Relaxed structures from a DFT study of interstitial Ni in Ge (Fd-3m)

They can include metastable forms and reference structures, such as a clean host or a free molecule. Learned potentials proposed many of the starting structures, and made any amorphous part.

A periodic cell (Ge256Ni), relaxed in HSE06:
257
Lattice="-11.372 11.372 11.372 11.372 -11.372 11.372 11.372 11.372 -11.372" pbc="T T T"
Ge 8.527 8.526 -8.528
Ge 14.213 8.528 -8.53
Ge 11.364 11.363 -8.533
Ge 7.106 7.106 -7.108
Ge 12.793 7.108 -7.107
Ge 9.947 9.946 -7.107
Ge 8.529 5.687 -5.686
Ge 14.214 5.686 -5.687
Ge 11.373 8.53 -5.686
Ge 8.525 11.369 -5.687
Ge 5.686 14.217 -5.686
Ge 7.108 4.266 -4.264
Ge 9.951 7.108 -4.265
Ge 7.105 9.948 -4.265
Ge 4.264 12.795 -4.265
Ge 9.946 12.789 -4.265
Ge 8.529 2.843 -2.843
Ge 14.214 2.848 -2.84
Ge 5.685 5.687 -2.843
Ge 11.372 5.686 -2.845
Ge 2.843 8.529 -2.843
Ge 8.528 8.529 -2.845
Ge 5.685 11.372 -2.845
Ge 1.419 1.422 -1.421
Ge 12.794 1.425 -1.418
Ge 18.479 1.421 -1.423
Ge 4.257 4.258 -1.437
Ge 9.952 4.265 -1.421
Ge 15.635 4.267 -1.42
Ge 7.108 7.109 -1.42
Ge 12.793 7.107 -1.422
Ge 4.265 9.951 -1.42
Ge 9.95 9.95 -1.422
Ge 1.421 12.795 -1.421
Ge 7.106 12.793 -1.422
Ge 4.263 15.637 -1.422
Ge 1.424 18.478 -1.42
Ge 8.529 0 0
Ge 14.214 0.003 0.004
Ge 19.901 0.001 0
Ge 0.006 2.849 0.006
Ge 5.669 2.83 -0.013
Ge 11.372 2.845 0.002
Ge 17.054 2.841 -0.003
Ge 2.839 5.682 -0.022
Ge 8.527 5.685 -0.001
Ge 14.214 5.688 0.001
Ge 11.371 8.528 -0.001
Ge 5.708 8.552 0.005
Ge 2.841 11.371 -0.001
Ge 8.532 11.376 0
Ge 0.001 14.216 0.002
Ge 5.684 14.214 -0.001
Ge 2.844 17.058 0.001
Ge 7.108 -1.421 1.423
Ge 18.481 -1.419 1.425
Ge -1.421 1.422 1.419
Ge 4.257 1.406 1.415
Ge 9.952 1.422 1.422
Ge 15.635 1.423 1.424
Ge 7.102 4.241 1.398
Ge 1.431 4.274 1.431
Ge 12.794 4.266 1.423
Ge 18.474 4.261 1.418
Ge 4.27 7.114 1.367
Ge 9.95 7.107 1.422
Ge 1.398 9.946 1.398
Ge 12.792 9.949 1.421
Ge 7.12 9.964 1.438
Ge -1.422 12.795 1.422
Ge 4.263 12.794 1.422
Ge 1.423 15.637 1.423
Ge 7.105 15.636 1.421
Ge -1.421 18.478 1.424
Ge 1.417 21.317 1.418
Ge 8.529 -2.843 2.844
Ge 14.214 -2.844 2.843
Ge 5.685 0 2.844
Ge 11.372 -0.001 2.842
Ge 17.055 -0.001 2.844
Ge 2.839 2.821 2.839
Ge 8.527 2.842 2.842
Ge 14.214 2.844 2.845
Ge 19.891 2.836 2.839
Ge -0.022 5.682 2.839
Ge 5.74 5.68 2.837
Ge 11.372 5.687 2.844
Ge 17.057 5.685 2.842
Ge -2.844 8.529 2.844
Ge 8.543 8.536 2.85
Ge 2.836 8.584 2.837
Ge -0.001 11.371 2.842
Ge 5.692 11.387 2.85
Ge 2.844 14.216 2.844
Ge 0.001 17.058 2.845
Ni 3.553 6.396 3.553
Ge 7.106 -4.264 4.263
Ge 12.793 -4.264 4.265
Ge 4.263 -1.422 4.263
Ge 9.951 -1.422 4.265
Ge 15.634 -1.423 4.265
Ge 1.414 1.407 4.258
Ge 7.108 1.423 4.266
Ge 12.793 1.421 4.264
Ge 18.474 1.418 4.265
Ge 4.27 4.21 4.271
Ge -1.437 4.258 4.258
Ge 9.95 4.265 4.264
Ge 15.636 4.265 4.265
Ge 1.366 7.114 4.271
Ge 7.128 7.111 4.268
Ge 12.794 7.109 4.266
Ge -1.421 9.951 4.266
Ge 4.268 9.972 4.268
Ge 9.959 9.958 4.269
Ge -4.266 12.795 4.265
Ge 1.421 12.794 4.264
Ge 7.114 12.803 4.269
Ge -1.423 15.637 4.264
Ge 4.265 15.637 4.266
Ge 8.527 -5.685 5.683
Ge 14.213 -5.687 5.685
Ge 5.684 -2.844 5.684
Ge 11.373 -2.843 5.687
Ge 17.056 -2.845 5.685
Ge 2.843 0 5.686
Ge 8.528 -0.002 5.685
Ge 14.215 0.001 5.686
Ge -0.014 2.83 5.669
Ge 5.708 2.848 5.709
Ge 11.371 2.842 5.684
Ge -2.844 5.687 5.686
Ge 2.836 5.68 5.741
Ge 8.543 5.693 5.692
Ge 14.214 5.686 5.685
Ge 5.676 8.519 5.676
Ge 11.377 8.533 5.689
Ge 0.004 8.552 5.709
Ge -2.845 11.372 5.686
Ge 2.849 11.387 5.692
Ge 8.528 11.371 5.688
Ge -5.686 14.217 5.687
Ge -0.002 14.214 5.684
Ge 5.689 14.22 5.689
Ge 7.109 -7.104 7.11
Ge 4.262 -4.264 7.106
Ge 9.947 -4.264 7.103
Ge 15.635 -4.266 7.107
Ge 1.422 -1.421 7.109
Ge 7.105 -1.422 7.105
Ge 12.794 -1.42 7.108
Ge 4.265 1.423 7.108
Ge 9.95 1.421 7.107
Ge 1.398 4.241 7.103
Ge -4.264 4.266 7.109
Ge 7.12 4.281 7.121
Ge 12.792 4.264 7.106
Ge -7.108 7.106 7.106
Ge -1.421 7.109 7.108
Ge 4.268 7.111 7.129
Ge 9.959 7.112 7.115
Ge -4.266 9.948 7.105
Ge 7.101 9.944 7.101
Ge 1.438 9.964 7.121
Ge -1.423 12.793 7.107
Ge 4.268 12.803 7.115
Ge 9.949 12.793 7.108
Ge 1.421 15.636 7.106
Ge 8.529 -8.529 8.53
Ge 5.683 -5.685 8.528
Ge 11.364 -5.69 8.519
Ge 2.843 -2.843 8.53
Ge 8.525 -2.844 8.526
Ge 0 0 8.529
Ge 5.685 -0.002 8.529
Ge 11.372 0 8.529
Ge -2.843 2.843 8.529
Ge 2.841 2.842 8.528
Ge 8.532 2.843 8.533
Ge 14.214 2.844 8.528
Ge -5.687 5.687 8.53
Ge -0.001 5.685 8.527
Ge 5.692 5.693 8.544
Ge 11.376 5.685 8.532
Ge -8.528 8.526 8.528
Ge -2.845 8.529 8.529
Ge 2.849 8.536 8.544
Ge 8.528 8.531 8.528
Ge -5.687 11.369 8.526
Ge -0.001 11.376 8.533
Ge 5.687 11.371 8.528
Ge 7.102 -4.264 9.947
Ge 12.786 -4.271 9.935
Ge 9.946 -1.421 9.946
Ge -7.107 9.946 9.947
Ge 9.949 9.951 9.95
Ge -4.265 12.79 9.946
Ge 9.951 -7.109 9.951
Ge 4.264 -1.422 9.952
Ge 1.421 1.422 9.952
Ge 7.106 1.421 9.95
Ge -1.422 4.265 9.952
Ge 4.263 4.265 9.95
Ge 9.953 4.265 9.954
Ge -4.266 7.108 9.952
Ge 1.421 7.107 9.95
Ge 7.114 7.112 9.96
Ge -1.423 9.95 9.95
Ge 4.268 9.958 9.96
Ge 8.519 -5.69 11.365
Ge 11.358 -2.86 11.359
Ge 5.686 -2.843 11.374
Ge 2.842 -0.001 11.373
Ge 8.529 0 11.372
Ge 0.001 2.845 11.373
Ge 5.684 2.842 11.371
Ge -2.845 5.686 11.373
Ge 2.844 5.687 11.373
Ge 8.532 5.685 11.376
Ge -5.686 8.53 11.374
Ge -0.002 8.528 11.371
Ge 5.689 8.533 11.377
Ge 11.369 8.526 11.37
Ge -8.534 11.363 11.365
Ge 4.264 -4.264 12.794
Ge 9.935 -4.271 12.787
Ge 7.108 -1.42 12.795
Ge -1.419 1.425 12.794
Ge 4.263 1.421 12.794
Ge 1.423 4.266 12.794
Ge 7.105 4.264 12.793
Ge -7.108 7.108 12.794
Ge -1.423 7.107 12.794
Ge 4.265 7.109 12.794
Ge 1.421 9.949 12.793
Ge 2.842 -2.844 14.214
Ge 0.004 0.003 14.214
Ge 5.685 0.001 14.216
Ge -2.84 2.847 14.214
Ge 2.844 2.844 14.215
Ge 8.527 2.844 14.214
Ge -5.687 5.686 14.214
Ge 0.001 5.688 14.215
Ge 5.685 5.686 14.215
Ge 7.106 -4.266 15.635
Ge 4.264 -1.423 15.635
Ge 1.424 1.423 15.635
Ge -1.421 4.267 15.635
Ge 4.264 4.265 15.637
Ge 5.685 -2.845 17.056
Ge 2.844 -0.001 17.055
Ge -0.003 2.841 17.054
Ge 1.424 -1.419 18.482
Ge 4.265 1.418 18.475
Ge 1.417 4.261 18.474
Ge -0.001 0.001 19.902
Ge 2.838 2.836 19.892

A periodic cell (Ge256Ni), relaxed in r2SCAN:
257
Lattice="-11.3521 11.3521 11.3521 11.3521 -11.3521 11.3521 11.3521 11.3521 -11.3521" pbc="T T T"
Ge 8.512 8.511 -8.512
Ge 14.188 8.513 -8.515
Ge 11.343 11.342 -8.519
Ge 7.093 7.093 -7.095
Ge 12.771 7.095 -7.094
Ge 9.929 9.928 -7.094
Ge 8.514 5.677 -5.676
Ge 14.189 5.676 -5.676
Ge 11.353 8.515 -5.675
Ge 8.511 11.349 -5.677
Ge 5.676 14.192 -5.675
Ge 7.096 4.259 -4.256
Ge 12.77 4.256 -4.258
Ge 9.934 7.096 -4.257
Ge 15.607 7.095 -4.258
Ge 7.093 9.931 -4.258
Ge 4.257 12.772 -4.257
Ge 9.929 12.767 -4.257
Ge 4.257 18.445 -4.258
Ge 8.514 2.839 -2.837
Ge 14.189 2.843 -2.834
Ge 5.675 5.677 -2.838
Ge 11.352 5.676 -2.839
Ge 17.024 5.677 -2.839
Ge 2.838 8.514 -2.838
Ge 8.513 8.514 -2.839
Ge 5.675 11.352 -2.839
Ge 2.837 14.191 -2.839
Ge 2.839 19.863 -2.839
Ge 12.771 1.422 -1.416
Ge 18.447 1.418 -1.419
Ge 4.249 4.249 -1.436
Ge 9.934 4.257 -1.418
Ge 15.607 4.26 -1.417
Ge 7.095 7.096 -1.417
Ge 12.771 7.094 -1.42
Ge 4.258 9.933 -1.417
Ge 9.932 9.933 -1.419
Ge 1.419 12.773 -1.418
Ge 7.094 12.771 -1.419
Ge 4.256 15.609 -1.42
Ge 1.422 18.446 -1.417
Ge 8.514 0.001 0.001
Ge 14.189 0.004 0.005
Ge 19.866 0.001 0
Ge 0.005 2.843 0.006
Ge 5.658 2.825 -0.013
Ge 11.353 2.84 0.002
Ge 17.024 2.836 -0.002
Ge 2.831 5.67 -0.024
Ge 8.511 5.675 0
Ge 14.189 5.678 0.002
Ge 5.698 8.537 0.007
Ge 11.351 8.513 -0.001
Ge 2.836 11.35 0
Ge 8.517 11.356 0
Ge 0.001 14.191 0.002
Ge 5.674 14.189 -0.001
Ge 2.84 17.028 0.002
Ge 7.096 -1.418 1.421
Ge 12.77 -1.421 1.418
Ge 18.449 -1.417 1.423
Ge 4.249 1.402 1.412
Ge 9.934 1.42 1.42
Ge 15.607 1.421 1.422
Ge 7.088 4.234 1.397
Ge 1.427 4.266 1.428
Ge 12.772 4.259 1.421
Ge 18.441 4.253 1.416
Ge 4.26 7.098 1.362
Ge 9.933 7.094 1.419
Ge 1.396 9.926 1.397
Ge 7.108 9.946 1.437
Ge 12.77 9.932 1.419
Ge -1.419 12.773 1.42
Ge 4.256 12.771 1.419
Ge 1.42 15.61 1.421
Ge 7.093 15.608 1.419
Ge -1.418 18.446 1.422
Ge 1.415 21.279 1.416
Ge 8.514 -2.838 2.839
Ge 14.189 -2.839 2.838
Ge 5.675 0 2.839
Ge 11.352 -0.001 2.838
Ge 17.024 -0.002 2.84
Ge 2.831 2.813 2.832
Ge 8.511 2.838 2.837
Ge 14.189 2.84 2.84
Ge 19.855 2.83 2.834
Ge -0.025 5.67 2.832
Ge 5.732 5.673 2.835
Ge 11.352 5.677 2.839
Ge 17.027 5.675 2.837
Ge -2.839 8.514 2.839
Ge 8.53 8.522 2.845
Ge 2.834 8.571 2.835
Ge -0.001 11.35 2.837
Ge 5.683 11.369 2.845
Ge -2.84 14.191 2.838
Ge 2.839 14.191 2.839
Ge 0.001 17.028 2.84
Ni 3.547 6.385 3.548
Ge 7.093 -4.257 4.255
Ge 12.771 -4.256 4.257
Ge 4.255 -1.42 4.256
Ge 9.934 -1.419 4.258
Ge 15.607 -1.42 4.257
Ge 1.411 1.402 4.25
Ge 7.095 1.421 4.259
Ge 12.771 1.418 4.257
Ge 18.442 1.415 4.258
Ge -1.436 4.249 4.25
Ge 4.26 4.2 4.261
Ge 9.933 4.257 4.256
Ge 15.609 4.258 4.258
Ge 1.361 7.098 4.261
Ge 7.119 7.101 4.263
Ge 12.771 7.096 4.259
Ge -1.418 9.933 4.259
Ge 9.943 9.941 4.262
Ge 4.262 9.958 4.263
Ge -4.258 12.772 4.258
Ge 1.419 12.771 4.256
Ge 7.103 12.782 4.262
Ge -1.42 15.609 4.257
Ge 4.258 15.61 4.259
Ge 8.512 -5.675 5.673
Ge 14.188 -5.677 5.675
Ge 5.674 -2.839 5.675
Ge 11.353 -2.838 5.677
Ge 17.026 -2.84 5.675
Ge 2.838 0 5.676
Ge 8.513 -0.002 5.676
Ge 14.19 0.001 5.676
Ge -0.014 2.825 5.658
Ge 5.698 2.845 5.699
Ge 11.351 2.837 5.675
Ge -2.839 5.677 5.676
Ge 2.834 5.673 5.733
Ge 8.53 5.683 5.684
Ge 14.189 5.675 5.676
Ge 0.006 8.537 5.699
Ge 5.667 8.505 5.668
Ge 11.357 8.518 5.68
Ge -2.84 11.352 5.676
Ge 2.844 11.369 5.684
Ge 8.513 11.352 5.679
Ge -5.676 14.192 5.677
Ge -0.002 14.189 5.675
Ge 5.679 14.196 5.68
Ge 7.097 -7.091 7.098
Ge 9.929 -4.256 7.09
Ge 15.608 -4.258 7.094
Ge 1.42 -1.418 7.097
Ge 7.093 -1.42 7.093
Ge 12.772 -1.418 7.096
Ge 4.258 1.421 7.096
Ge 9.932 1.419 7.095
Ge 1.396 4.234 7.089
Ge -4.257 4.259 7.097
Ge 7.108 4.275 7.109
Ge 12.77 4.257 7.094
Ge -1.418 7.096 7.096
Ge 4.262 7.101 7.12
Ge 9.943 7.1 7.104
Ge -4.259 9.931 7.093
Ge 1.436 9.946 7.109
Ge 7.089 9.928 7.09
Ge -1.42 12.771 7.095
Ge 4.261 12.782 7.104
Ge 8.514 -8.514 8.515
Ge 11.343 -5.681 8.504
Ge 2.838 -2.838 8.515
Ge 8.511 -2.839 8.511
Ge 0 0.001 8.515
Ge 5.675 -0.002 8.514
Ge 11.352 0 8.515
Ge -2.838 2.838 8.515
Ge 2.836 2.838 8.512
Ge 8.517 2.838 8.518
Ge -5.677 5.677 8.515
Ge -0.001 5.675 8.512
Ge 5.683 5.683 8.531
Ge 11.357 5.675 8.518
Ge -2.84 8.514 8.514
Ge 2.844 8.522 8.531
Ge 8.513 8.516 8.514
Ge -5.678 11.349 8.511
Ge -0.001 11.356 8.518
Ge 5.678 11.352 8.514
Ge 12.768 -9.933 9.934
Ge 9.933 -7.097 9.934
Ge 7.089 -4.256 9.93
Ge 12.763 -4.264 9.917
Ge 4.257 -1.419 9.935
Ge 9.929 -1.419 9.93
Ge 1.419 1.42 9.935
Ge 7.094 1.419 9.933
Ge -1.419 4.257 9.935
Ge 4.256 4.257 9.933
Ge 9.936 4.258 9.936
Ge -4.258 7.096 9.935
Ge 1.419 7.094 9.933
Ge 7.103 7.1 9.944
Ge -7.095 9.928 9.93
Ge -1.42 9.933 9.933
Ge 4.261 9.941 9.944
Ge 9.932 9.933 9.933
Ge -4.258 12.767 9.93
Ge 8.503 -5.681 11.344
Ge 11.338 -2.856 11.339
Ge -8.519 11.342 11.344
Ge 5.676 -2.838 11.354
Ge 2.837 -0.001 11.353
Ge 8.514 0 11.353
Ge 0.001 2.84 11.353
Ge 5.674 2.837 11.352
Ge -2.84 5.676 11.353
Ge 2.839 5.677 11.353
Ge 8.517 5.675 11.357
Ge -5.676 8.515 11.354
Ge -0.002 8.513 11.352
Ge 5.679 8.518 11.358
Ge 11.349 8.51 11.35
Ge 9.933 -9.933 12.769
Ge 4.257 -4.256 12.772
Ge 9.916 -4.264 12.764
Ge 7.095 -1.418 12.773
Ge -1.417 1.422 12.772
Ge 4.256 1.418 12.771
Ge 1.42 4.259 12.772
Ge 7.093 4.257 12.771
Ge -7.095 7.095 12.772
Ge -1.42 7.094 12.771
Ge 4.258 7.096 12.772
Ge 2.837 -2.839 14.19
Ge 0.005 0.004 14.19
Ge 5.675 0.001 14.191
Ge -2.835 2.843 14.19
Ge 2.84 2.84 14.19
Ge -5.677 5.676 14.19
Ge 0.001 5.678 14.19
Ge 5.675 5.675 14.19
Ge 7.094 -4.258 15.608
Ge 4.257 -1.42 15.607
Ge 1.422 1.421 15.608
Ge -1.418 4.26 15.608
Ge 4.257 4.258 15.61
Ge 5.675 -2.84 17.027
Ge 2.839 -0.002 17.025
Ge -0.003 2.836 17.024
Ge 1.422 -1.417 18.45
Ge -1.42 1.418 18.448
Ge 4.257 1.415 18.442
Ge 1.415 4.253 18.442
Ge -0.001 0.001 19.867
Ge 2.833 2.83 19.856
